Relaxed structures from a DFT study of Mn at the Σ5 (210)[001] symmetric tilt grain boundary in fcc Ir

They can include metastable forms and reference structures, such as a clean host or a free molecule. Learned potentials proposed many of the starting structures, and made any amorphous part.

A periodic cell (Ir149Mn, net moment 3 μB), relaxed in r2SCAN with the first 25 atoms held:
150
Lattice="9.6125 4.2988 0 0 8.5976 0 0 0 26.6006" pbc="T T T"
Ir 0 0.479 1.174
Ir 1.923 4.778 1.174
Ir 5.767 4.778 1.174
Ir 3.845 9.077 1.174
Ir 7.69 9.077 1.174
Ir 0 3.017 1.84
Ir 3.845 3.017 1.84
Ir 1.923 7.316 1.84
Ir 5.767 7.316 1.84
Ir 7.69 11.615 1.84
Ir 0 2.996 24.702
Ir 3.845 2.996 24.702
Ir 1.923 7.295 24.702
Ir 5.767 7.295 24.702
Ir 7.69 11.594 24.702
Ir 0 0.45 25.368
Ir 1.923 4.749 25.368
Ir 5.767 4.749 25.368
Ir 3.845 9.048 25.368
Ir 7.69 9.048 25.368
Ir 1.922 2.208 26.577
Ir 0 6.507 26.577
Ir 3.845 6.507 26.577
Ir 7.69 6.507 26.577
Ir 5.767 10.806 26.577
Ir 1.923 1.3 2.749
Ir 0 5.599 2.75
Ir 3.845 5.598 2.749
Ir 7.69 5.599 2.75
Ir 5.768 9.897 2.749
Ir 1.922 3.858 3.646
Ir 5.768 3.858 3.646
Ir 0 8.158 3.646
Ir 3.845 8.157 3.646
Ir 7.69 8.158 3.646
Ir 0 2.157 4.454
Ir 3.845 2.157 4.453
Ir 1.922 6.456 4.454
Ir 5.768 6.456 4.454
Ir 7.69 10.755 4.454
Ir 0 4.732 5.329
Ir 3.845 4.732 5.328
Ir 7.69 4.732 5.328
Ir 1.922 9.031 5.329
Ir 5.767 9.031 5.329
Ir 1.923 3.017 6.233
Ir 5.768 3.017 6.233
Ir 0.001 7.316 6.232
Ir 3.845 7.316 6.234
Ir 7.69 7.316 6.232
Ir 0 1.309 7.009
Ir 1.923 5.607 7.013
Ir 5.768 5.607 7.012
Ir 3.845 9.907 7.01
Ir 7.69 9.906 7.009
Ir 0.001 3.891 7.917
Ir 3.846 3.89 7.917
Ir 7.691 3.891 7.917
Ir 1.923 8.19 7.917
Ir 5.769 8.19 7.917
Ir 1.922 2.168 8.792
Ir 0 6.466 8.792
Ir 3.845 6.466 8.792
Ir 7.691 6.466 8.791
Ir 5.769 10.766 8.791
Ir 1.923 4.766 9.598
Ir 5.768 4.766 9.598
Ir 9.61 4.767 9.594
Ir 3.846 9.066 9.595
Ir 7.693 9.065 9.594
Ir 0.002 3.024 10.499
Ir 3.846 3.016 10.503
Ir 1.922 7.323 10.494
Ir 5.769 7.322 10.494
Ir 7.69 11.621 10.498
Ir 1.916 1.303 11.405
Ir 0.005 5.602 11.408
Ir 3.846 5.599 11.406
Ir 7.685 5.602 11.408
Ir 5.775 9.9 11.405
Ir 1.932 3.847 12.077
Ir 5.76 3.847 12.077
Ir 3.845 8.142 12.066
Ir 0.002 8.154 12.068
Ir 7.689 8.154 12.069
Ir 3.846 2.077 13.244
Ir 1.922 6.396 13.279
Ir 5.77 6.397 13.28
Ir 9.605 6.392 13.274
Ir 7.7 10.691 13.275
Ir 1.943 3.815 14.488
Ir 5.75 3.814 14.488
Ir 3.847 8.137 14.474
Ir 7.702 8.113 14.477
Ir 9.604 12.411 14.477
Ir 1.927 1.293 15.139
Ir 0.001 5.579 15.144
Ir 3.846 5.592 15.144
Ir 7.692 5.579 15.144
Ir 5.765 9.891 15.139
Ir 0.02 3 16.046
Mn 3.846 2.984 16.029
Ir 1.923 7.302 16.046
Ir 5.769 7.302 16.046
Ir 7.672 11.598 16.046
Ir 0.001 0.445 16.941
Ir 1.932 4.741 16.942
Ir 5.761 4.741 16.942
Ir 7.691 9.042 16.941
Ir 3.846 9.052 16.934
Ir 1.931 2.148 17.75
Ir 5.761 10.746 17.749
Ir 3.846 6.427 17.752
Ir 7.697 6.451 17.753
Ir 9.607 10.75 17.753
Ir 0.001 3.867 18.624
Ir 3.846 3.876 18.628
Ir 7.691 3.867 18.624
Ir 1.925 8.167 18.622
Ir 5.767 8.167 18.622
Ir 0.001 1.284 19.529
Ir 1.923 5.582 19.529
Ir 5.768 5.582 19.528
Ir 3.845 9.89 19.519
Ir 7.689 9.882 19.529
Ir 1.923 2.995 20.306
Ir 5.77 2.995 20.307
Ir 0.001 7.293 20.312
Ir 3.847 7.293 20.305
Ir 7.692 7.293 20.312
Ir 3.845 4.712 21.223
Ir 7.693 4.71 21.207
Ir 1.924 9.009 21.209
Ir 5.766 9.008 21.209
Ir 9.61 9.009 21.207
Ir 0.001 2.134 22.089
Ir 3.846 2.136 22.083
Ir 1.921 6.434 22.087
Ir 5.771 6.434 22.087
Ir 7.691 10.732 22.088
Ir 1.92 3.833 22.896
Ir 5.771 3.833 22.896
Ir 0.001 8.132 22.896
Ir 3.846 8.135 22.894
Ir 7.69 8.133 22.896
Ir 1.922 1.277 23.789
Ir 0 5.575 23.79
Ir 3.845 5.572 23.781
Ir 7.69 5.575 23.79
Ir 5.768 9.874 23.789

A periodic cell (Ir149Mn, net moment 3 μB), relaxed in r2SCAN with the first 25 atoms held:
150
Lattice="9.6125 4.2988 0 0 8.5976 0 0 0 26.6006" pbc="T T T"
Ir 0 0.479 1.174
Ir 1.923 4.778 1.174
Ir 5.767 4.778 1.174
Ir 3.845 9.077 1.174
Ir 7.69 9.077 1.174
Ir 0 3.017 1.84
Ir 3.845 3.017 1.84
Ir 1.923 7.316 1.84
Ir 5.767 7.316 1.84
Ir 7.69 11.615 1.84
Ir 0 2.996 24.702
Ir 3.845 2.996 24.702
Ir 1.923 7.295 24.702
Ir 5.767 7.295 24.702
Ir 7.69 11.594 24.702
Ir 0 0.45 25.368
Ir 1.923 4.749 25.368
Ir 5.767 4.749 25.368
Ir 3.845 9.048 25.368
Ir 7.69 9.048 25.368
Ir 1.922 2.208 26.577
Ir 0 6.507 26.577
Ir 3.845 6.507 26.577
Ir 7.69 6.507 26.577
Ir 5.767 10.806 26.577
Ir 1.922 1.301 2.749
Ir 0 5.598 2.749
Ir 7.69 5.598 2.749
Ir 5.768 9.898 2.75
Ir 3.845 5.596 2.758
Ir 1.92 3.858 3.643
Ir 5.77 3.858 3.643
Ir 0.001 8.157 3.644
Ir 3.845 8.159 3.646
Ir 7.689 8.157 3.643
Ir 0 2.157 4.452
Ir 3.845 2.159 4.458
Ir 1.92 6.457 4.453
Ir 5.77 6.457 4.453
Ir 7.69 10.755 4.452
Ir 3.845 4.735 5.317
Ir 7.693 4.733 5.333
Ir 1.923 9.031 5.331
Ir 5.766 9.031 5.331
Ir 9.609 9.032 5.333
Ir 1.921 3.017 6.233
Ir 5.769 3.017 6.233
Ir -0.001 7.315 6.228
Ir 3.845 7.315 6.234
Ir 7.691 7.315 6.228
Ir 0.001 1.306 7.01
Ir 1.922 5.604 7.01
Ir 5.768 5.604 7.01
Ir 3.845 9.912 7.019
Ir 7.689 9.904 7.01
Ir 0 3.886 7.916
Ir 3.845 3.896 7.912
Ir 7.69 3.886 7.916
Ir 1.925 8.186 7.919
Ir 5.766 8.186 7.919
Ir 1.93 2.168 8.791
Ir 3.845 6.447 8.788
Ir 7.695 6.47 8.787
Ir 5.759 10.766 8.791
Ir 9.607 10.769 8.787
Ir 0 0.464 9.596
Ir 1.93 4.76 9.595
Ir 5.759 4.76 9.595
Ir 3.845 9.071 9.604
Ir 7.69 9.062 9.596
Ir 0.018 3.016 10.493
Mn 3.844 3.001 10.512
Ir 1.922 7.318 10.493
Ir 5.768 7.317 10.494
Ir 7.671 11.614 10.493
Ir 1.925 1.308 11.403
Ir 3.844 5.606 11.396
Ir 7.69 5.593 11.397
Ir 5.764 9.905 11.402
Ir 9.611 9.892 11.397
Ir 1.94 3.833 12.051
Ir 5.75 3.832 12.051
Ir 7.7 8.13 12.062
Ir 3.845 8.155 12.065
Ir 9.602 12.429 12.062
Ir 3.846 2.077 13.299
Ir 1.922 6.398 13.262
Ir 5.769 6.398 13.262
Ir 9.604 6.394 13.267
Ir 7.699 10.693 13.268
Ir 1.932 3.832 14.462
Ir 5.76 3.832 14.462
Ir 0.003 8.138 14.471
Ir 3.846 8.127 14.473
Ir 7.69 8.139 14.471
Ir 1.916 1.291 15.136
Ir 0.006 5.59 15.133
Ir 3.846 5.587 15.135
Ir 7.686 5.59 15.133
Ir 5.776 9.889 15.136
Ir 0.002 3.011 16.041
Ir 3.846 3.003 16.037
Ir 1.922 7.309 16.045
Ir 5.769 7.309 16.046
Ir 7.69 11.609 16.041
Ir 1.923 4.75 16.939
Ir 5.768 4.75 16.939
Ir 9.61 4.75 16.944
Ir 3.846 9.049 16.943
Ir 7.693 9.048 16.944
Ir 1.922 2.151 17.749
Ir 0 6.449 17.748
Ir 3.845 6.449 17.748
Ir 7.691 6.449 17.749
Ir 5.768 10.749 17.749
Ir 0.001 3.874 18.624
Ir 3.846 3.873 18.624
Ir 7.691 3.874 18.624
Ir 1.923 8.173 18.624
Ir 5.769 8.173 18.624
Ir -0.001 1.289 19.529
Ir 1.923 5.588 19.526
Ir 5.767 5.588 19.526
Ir 3.845 9.888 19.528
Ir 7.69 9.887 19.529
Ir 1.923 2.997 20.306
Ir 5.769 2.996 20.306
Ir 0.001 7.295 20.307
Ir 3.846 7.295 20.305
Ir 7.691 7.295 20.307
Ir 0 4.711 21.211
Ir 3.845 4.712 21.212
Ir 7.689 4.711 21.212
Ir 1.922 9.01 21.211
Ir 5.767 9.01 21.211
Ir 0.001 2.136 22.087
Ir 3.845 2.135 22.087
Ir 1.923 6.434 22.086
Ir 5.768 6.434 22.086
Ir 7.69 10.733 22.087
Ir 1.922 3.834 22.894
Ir 5.768 3.834 22.894
Ir 0 8.134 22.894
Ir 3.845 8.133 22.893
Ir 7.69 8.134 22.893
Ir 1.922 1.277 23.79
Ir 0 5.576 23.789
Ir 3.845 5.575 23.79
Ir 7.69 5.576 23.789
Ir 5.767 9.875 23.79

A periodic cell (Ir149Mn, net moment 2.8 μB), relaxed in r2SCAN with the first 25 atoms held:
150
Lattice="9.6125 4.2988 0 0 8.5976 0 0 0 26.6006" pbc="T T T"
Ir 0 0.479 1.174
Ir 1.923 4.778 1.174
Ir 5.767 4.778 1.174
Ir 3.845 9.077 1.174
Ir 7.69 9.077 1.174
Ir 0 3.017 1.84
Ir 3.845 3.017 1.84
Ir 1.923 7.316 1.84
Ir 5.767 7.316 1.84
Ir 7.69 11.615 1.84
Ir 0 2.996 24.702
Ir 3.845 2.996 24.702
Ir 1.923 7.295 24.702
Ir 5.767 7.295 24.702
Ir 7.69 11.594 24.702
Ir 0 0.45 25.368
Ir 1.923 4.749 25.368
Ir 5.767 4.749 25.368
Ir 3.845 9.048 25.368
Ir 7.69 9.048 25.368
Ir 1.922 2.208 26.577
Ir 0 6.507 26.577
Ir 3.845 6.507 26.577
Ir 7.69 6.507 26.577
Ir 5.767 10.806 26.577
Ir 1.921 1.301 2.749
Ir -0.001 5.601 2.747
Ir 3.845 5.602 2.749
Ir 7.69 5.6 2.747
Ir 5.769 9.898 2.749
Ir 1.921 3.859 3.645
Ir 5.769 3.859 3.645
Ir 0.002 8.158 3.642
Ir 3.845 8.162 3.649
Ir 7.689 8.158 3.643
Ir 3.845 2.161 4.447
Ir 1.924 6.457 4.455
Ir 5.766 6.457 4.455
Ir 9.61 6.456 4.46
Ir 7.692 10.755 4.46
Ir 0.001 4.733 5.323
Ir 3.845 4.733 5.329
Ir 7.688 4.733 5.323
Ir 1.924 9.032 5.332
Ir 5.765 9.032 5.332
Ir 1.921 3.013 6.233
Ir 5.769 3.013 6.233
Ir 3.845 7.324 6.243
Ir 7.694 7.313 6.223
Ir 9.609 11.612 6.223
Ir -0.001 1.303 7.011
Ir 1.923 5.607 7.011
Ir 5.766 5.607 7.011
Ir 3.845 9.909 7.034
Ir 7.691 9.901 7.011
Ir 3.845 3.876 7.919
Ir 7.697 3.902 7.911
Ir 1.927 8.191 7.922
Ir 5.763 8.19 7.922
Ir 9.606 8.201 7.91
Ir 1.921 2.166 8.792
Ir 0 6.472 8.788
Ir 3.845 6.469 8.789
Ir 7.689 6.472 8.788
Ir 5.769 10.764 8.792
Ir 0.013 0.472 9.591
Ir 1.92 4.77 9.592
Ir 5.77 4.77 9.592
Mn 3.845 9.075 9.587
Ir 7.676 9.069 9.591
Ir 3.845 3.023 10.494
Ir 1.928 7.33 10.492
Ir 5.761 7.33 10.492
Ir 9.611 7.327 10.487
Ir 7.691 11.626 10.487
Ir 1.923 1.307 11.4
Ir 3.844 5.623 11.395
Ir 7.696 5.604 11.403
Ir 5.766 9.904 11.4
Ir 9.606 9.903 11.403
Ir 3.845 8.166 12.04
Ir 1.917 3.854 12.061
Ir 5.772 3.854 12.061
Ir 7.694 8.155 12.066
Ir 9.608 12.454 12.066
Ir 3.845 2.091 13.249
Ir 1.915 6.388 13.276
Ir 5.776 6.388 13.276
Ir 9.609 6.394 13.283
Ir 7.694 10.693 13.283
Ir 1.924 3.825 14.47
Ir 5.769 3.824 14.47
Ir 0.001 8.116 14.472
Ir 3.846 8.128 14.461
Ir 7.691 8.116 14.472
Ir 1.923 1.285 15.131
Ir 0 5.581 15.138
Ir 3.846 5.586 15.133
Ir 7.692 5.581 15.137
Ir 5.769 9.882 15.131
Ir 0.002 3.001 16.047
Ir 3.846 3.005 16.045
Ir 1.924 7.3 16.042
Ir 5.767 7.3 16.042
Ir 7.69 11.598 16.047
Ir 0.002 0.442 16.94
Ir 1.923 4.742 16.942
Ir 5.769 4.742 16.942
Ir 3.846 9.036 16.93
Ir 7.689 9.04 16.94
Ir 1.924 2.142 17.748
Ir 3.845 6.44 17.748
Ir 5.766 10.739 17.748
Ir 0.001 6.442 17.75
Ir 7.69 6.442 17.75
Ir 0.001 3.867 18.624
Ir 3.846 3.867 18.625
Ir 7.691 3.867 18.624
Ir 1.924 8.166 18.624
Ir 5.767 8.166 18.624
Ir -0.001 1.283 19.527
Ir 1.922 5.582 19.528
Ir 5.767 5.582 19.528
Ir 3.845 9.88 19.526
Ir 7.69 9.881 19.527
Ir 1.924 2.99 20.306
Ir 5.769 2.99 20.306
Ir 0.001 7.29 20.307
Ir 3.846 7.29 20.306
Ir 7.691 7.29 20.307
Ir 0 4.707 21.212
Ir 3.845 4.706 21.211
Ir 7.69 4.707 21.212
Ir 1.922 9.006 21.211
Ir 5.767 9.006 21.211
Ir 0.001 2.132 22.086
Ir 3.845 2.132 22.087
Ir 1.923 6.431 22.086
Ir 5.768 6.431 22.086
Ir 7.69 10.73 22.086
Ir 1.922 3.832 22.893
Ir 5.768 3.832 22.893
Ir 0 8.131 22.894
Ir 3.845 8.131 22.893
Ir 7.69 8.131 22.894
Ir 1.923 1.276 23.789
Ir 0 5.574 23.79
Ir 3.845 5.574 23.79
Ir 7.69 5.574 23.79
Ir 5.768 9.873 23.789

A periodic cell (Ir149Mn, net moment 2.8 μB), relaxed in r2SCAN with the first 25 atoms held:
150
Lattice="9.6125 4.2988 0 0 8.5976 0 0 0 26.6006" pbc="T T T"
Ir 0 0.479 1.174
Ir 1.923 4.778 1.174
Ir 5.767 4.778 1.174
Ir 3.845 9.077 1.174
Ir 7.69 9.077 1.174
Ir 0 3.017 1.84
Ir 3.845 3.017 1.84
Ir 1.923 7.316 1.84
Ir 5.767 7.316 1.84
Ir 7.69 11.615 1.84
Ir 0 2.996 24.702
Ir 3.845 2.996 24.702
Ir 1.923 7.295 24.702
Ir 5.767 7.295 24.702
Ir 7.69 11.594 24.702
Ir 0 0.45 25.368
Ir 1.923 4.749 25.368
Ir 5.767 4.749 25.368
Ir 3.845 9.048 25.368
Ir 7.69 9.048 25.368
Ir 1.922 2.208 26.577
Ir 0 6.507 26.577
Ir 3.845 6.507 26.577
Ir 7.69 6.507 26.577
Ir 5.767 10.806 26.577
Ir 1.922 1.299 2.749
Ir 0 5.598 2.749
Ir 3.845 5.598 2.749
Ir 7.69 5.598 2.749
Ir 5.768 9.896 2.75
Ir 1.922 3.857 3.646
Ir 5.767 3.857 3.646
Ir 0 8.156 3.645
Ir 3.845 8.156 3.646
Ir 7.69 8.155 3.645
Ir 0 2.155 4.455
Ir 3.845 2.155 4.453
Ir 1.922 6.454 4.454
Ir 5.767 6.454 4.454
Ir 7.69 10.753 4.455
Ir -0.001 4.729 5.328
Ir 3.844 4.729 5.329
Ir 7.689 4.729 5.328
Ir 1.922 9.028 5.329
Ir 5.766 9.028 5.329
Ir 1.922 3.013 6.233
Ir 5.767 3.013 6.233
Ir 0 7.312 6.232
Ir 3.845 7.312 6.233
Ir 7.689 7.312 6.232
Ir 1.922 5.603 7.011
Ir 5.767 5.604 7.011
Ir 9.611 5.603 7.012
Ir 3.844 9.902 7.013
Ir 7.69 9.902 7.012
Ir 0 3.886 7.916
Ir 3.845 3.886 7.916
Ir 7.69 3.886 7.916
Ir 1.923 8.186 7.917
Ir 5.766 8.185 7.917
Ir 1.923 2.162 8.792
Ir 0 6.462 8.789
Ir 3.844 6.46 8.792
Ir 7.689 6.462 8.79
Ir 5.766 10.759 8.791
Ir 0 0.462 9.597
Ir 1.921 4.761 9.596
Ir 5.767 4.761 9.596
Ir 3.844 9.055 9.607
Ir 7.688 9.059 9.597
Ir 0 3.016 10.492
Ir 3.844 3.021 10.495
Ir 1.923 7.316 10.497
Ir 5.766 7.316 10.498
Ir 7.688 11.614 10.493
Ir 1.921 1.299 11.409
Ir 3.844 5.6 11.408
Ir 7.69 5.595 11.403
Ir 5.767 9.897 11.41
Ir 9.611 9.894 11.403
Ir 1.921 3.843 12.069
Ir 5.767 3.842 12.069
Ir 3.844 8.145 12.077
Ir 7.69 8.134 12.067
Ir 9.611 12.433 12.067
Ir 3.845 2.089 13.294
Ir 1.914 6.389 13.268
Ir 5.776 6.389 13.268
Ir 9.608 6.395 13.259
Ir 7.694 10.694 13.259
Ir 1.918 3.836 14.478
Ir 5.774 3.836 14.478
Ir 3.846 8.149 14.499
Ir 7.695 8.137 14.474
Ir 9.61 12.437 14.474
Ir 1.924 1.293 15.14
Ir 3.846 5.609 15.146
Ir 7.698 5.59 15.138
Ir 5.767 9.89 15.14
Ir 9.607 9.889 15.139
Ir 3.846 3.007 16.045
Ir 1.929 7.314 16.048
Ir 5.762 7.314 16.048
Ir 0 3.013 16.053
Ir 7.692 11.61 16.053
Ir 0.014 0.452 16.947
Ir 1.921 4.75 16.946
Ir 5.77 4.751 16.945
Ir 7.677 9.05 16.947
Mn 3.846 9.057 16.951
Ir 1.922 2.147 17.748
Ir 5.769 10.744 17.748
Ir 3.845 6.449 17.752
Ir 0.001 6.453 17.752
Ir 7.69 6.453 17.752
Ir 3.846 3.856 18.621
Ir 7.697 3.883 18.63
Ir 1.928 8.172 18.619
Ir 5.764 8.171 18.618
Ir 9.606 8.181 18.63
Ir -0.001 1.282 19.528
Ir 1.923 5.586 19.528
Ir 5.767 5.586 19.527
Ir 3.845 9.888 19.506
Ir 7.691 9.88 19.527
Ir 1.922 2.991 20.306
Ir 5.77 2.991 20.306
Ir 3.846 7.301 20.296
Ir 7.695 7.291 20.316
Ir 9.61 11.59 20.316
Ir 0.002 4.71 21.217
Ir 3.845 4.71 21.211
Ir 7.688 4.711 21.217
Ir 1.925 9.01 21.208
Ir 5.765 9.009 21.208
Ir 3.846 2.138 22.093
Ir 1.925 6.434 22.085
Ir 5.766 6.434 22.085
Ir 9.611 6.433 22.08
Ir 7.692 10.732 22.08
Ir 1.921 3.835 22.894
Ir 5.769 3.835 22.894
Ir 0.002 8.133 22.897
Ir 3.845 8.137 22.89
Ir 7.689 8.133 22.897
Ir 1.921 1.277 23.789
Ir -0.001 5.577 23.792
Ir 3.845 5.578 23.789
Ir 7.69 5.577 23.792
Ir 5.769 9.875 23.79

A periodic cell (Ir149Mn, net moment 2.9 μB), relaxed in r2SCAN with the first 25 atoms held:
150
Lattice="9.6125 4.2988 0 0 8.5976 0 0 0 26.6006" pbc="T T T"
Ir 0 0.479 1.174
Ir 1.923 4.778 1.174
Ir 5.767 4.778 1.174
Ir 3.845 9.077 1.174
Ir 7.69 9.077 1.174
Ir 0 3.017 1.84
Ir 3.845 3.017 1.84
Ir 1.923 7.316 1.84
Ir 5.767 7.316 1.84
Ir 7.69 11.615 1.84
Ir 0 2.996 24.702
Ir 3.845 2.996 24.702
Ir 1.923 7.295 24.702
Ir 5.767 7.295 24.702
Ir 7.69 11.594 24.702
Ir 0 0.45 25.368
Ir 1.923 4.749 25.368
Ir 5.767 4.749 25.368
Ir 3.845 9.048 25.368
Ir 7.69 9.048 25.368
Ir 1.922 2.208 26.577
Ir 0 6.507 26.577
Ir 3.845 6.507 26.577
Ir 7.69 6.507 26.577
Ir 5.767 10.806 26.577
Ir 7.69 5.601 2.749
Ir 5.767 9.9 2.749
Ir 1.922 1.301 2.751
Ir 0 5.6 2.753
Ir 3.845 5.6 2.753
Ir 1.922 3.859 3.643
Ir 5.768 3.862 3.647
Ir 0 8.16 3.646
Ir 3.845 8.16 3.646
Ir 7.689 8.161 3.647
Ir 0 2.162 4.457
Ir 3.844 2.162 4.457
Ir 1.922 6.458 4.463
Ir 5.767 6.46 4.456
Ir 7.69 10.758 4.456
Ir 3.847 4.737 5.334
Ir 7.691 4.737 5.329
Ir 1.922 9.037 5.331
Ir 5.766 9.036 5.329
Ir 9.61 9.036 5.334
Ir 1.922 3.026 6.241
Ir 5.765 3.024 6.229
Ir 0 7.32 6.235
Ir 3.845 7.32 6.235
Ir 7.693 7.323 6.23
Ir 0.002 1.316 7.015
Ir 1.922 5.615 7.015
Ir 5.772 5.615 7.021
Ir 3.842 9.914 7.015
Ir 7.685 9.914 7.021
Ir 0.005 3.897 7.929
Ir 3.841 3.897 7.928
Ir 7.693 3.899 7.913
Ir 1.923 8.197 7.921
Ir 5.765 8.197 7.913
Ir 1.922 2.184 8.815
Ir 3.846 6.471 8.797
Ir 7.686 6.472 8.778
Ir 5.771 10.771 8.778
Ir 9.611 10.77 8.797
Ir 0.001 0.481 9.6
Ir 1.922 4.77 9.623
Ir 5.767 4.77 9.601
Ir 3.843 9.079 9.6
Ir 7.689 9.069 9.601
Ir 0.009 3.029 10.531
Ir 3.835 3.029 10.531
Ir 1.922 7.311 10.51
Ir 5.778 7.345 10.486
Ir 7.678 11.644 10.485
Ir 1.922 1.307 11.388
Ir 3.87 5.62 11.393
Ir 7.69 5.616 11.407
Ir 5.767 9.914 11.407
Ir 9.586 9.918 11.394
Mn 1.923 3.927 12.056
Ir 5.759 3.861 12.069
Ir 3.854 8.162 12.068
Ir 7.698 8.161 12.069
Ir 9.603 12.461 12.068
Ir 3.849 2.086 13.291
Ir 1.922 6.38 13.263
Ir 5.775 6.391 13.286
Ir 9.609 6.386 13.29
Ir 7.682 10.69 13.286
Ir 1.923 3.795 14.433
Ir 5.774 3.818 14.472
Ir 3.85 8.114 14.471
Ir 7.686 8.117 14.472
Ir 9.61 12.413 14.471
Ir 1.923 1.278 15.121
Ir 0.007 5.574 15.116
Ir 3.839 5.574 15.115
Ir 7.688 5.577 15.14
Ir 5.771 9.875 15.14
Ir 0.004 2.992 16.025
Ir 3.842 2.991 16.024
Ir 1.923 7.289 16.041
Ir 5.769 7.295 16.048
Ir 7.689 11.594 16.047
Ir 0.003 0.435 16.941
Ir 1.923 4.733 16.926
Ir 5.768 4.735 16.939
Ir 3.843 9.033 16.94
Ir 7.69 9.034 16.939
Ir 1.923 2.139 17.743
Ir 0 6.432 17.741
Ir 3.846 6.432 17.741
Ir 7.694 6.436 17.749
Ir 5.764 10.735 17.749
Ir 0.001 3.861 18.618
Ir 3.846 3.861 18.617
Ir 7.691 3.862 18.624
Ir 1.923 8.161 18.622
Ir 5.768 8.161 18.624
Ir 0 1.279 19.525
Ir 1.922 5.574 19.514
Ir 5.768 5.577 19.525
Ir 3.844 9.876 19.525
Ir 7.689 9.876 19.525
Ir 1.923 2.987 20.302
Ir 5.768 2.987 20.304
Ir 0.001 7.285 20.302
Ir 3.846 7.285 20.302
Ir 7.692 7.286 20.305
Ir 0 4.704 21.209
Ir 3.845 4.704 21.209
Ir 7.69 4.704 21.21
Ir 1.922 9.002 21.209
Ir 5.767 9.002 21.21
Ir 0.001 2.13 22.085
Ir 3.845 2.13 22.085
Ir 1.923 6.427 22.081
Ir 5.768 6.428 22.085
Ir 7.689 10.727 22.085
Ir 1.922 3.83 22.891
Ir 5.767 3.831 22.892
Ir 0.001 8.129 22.891
Ir 3.845 8.129 22.891
Ir 7.69 8.13 22.893
Ir 1.922 1.273 23.788
Ir 0 5.573 23.788
Ir 3.845 5.573 23.787
Ir 7.69 5.574 23.789
Ir 5.767 9.873 23.789
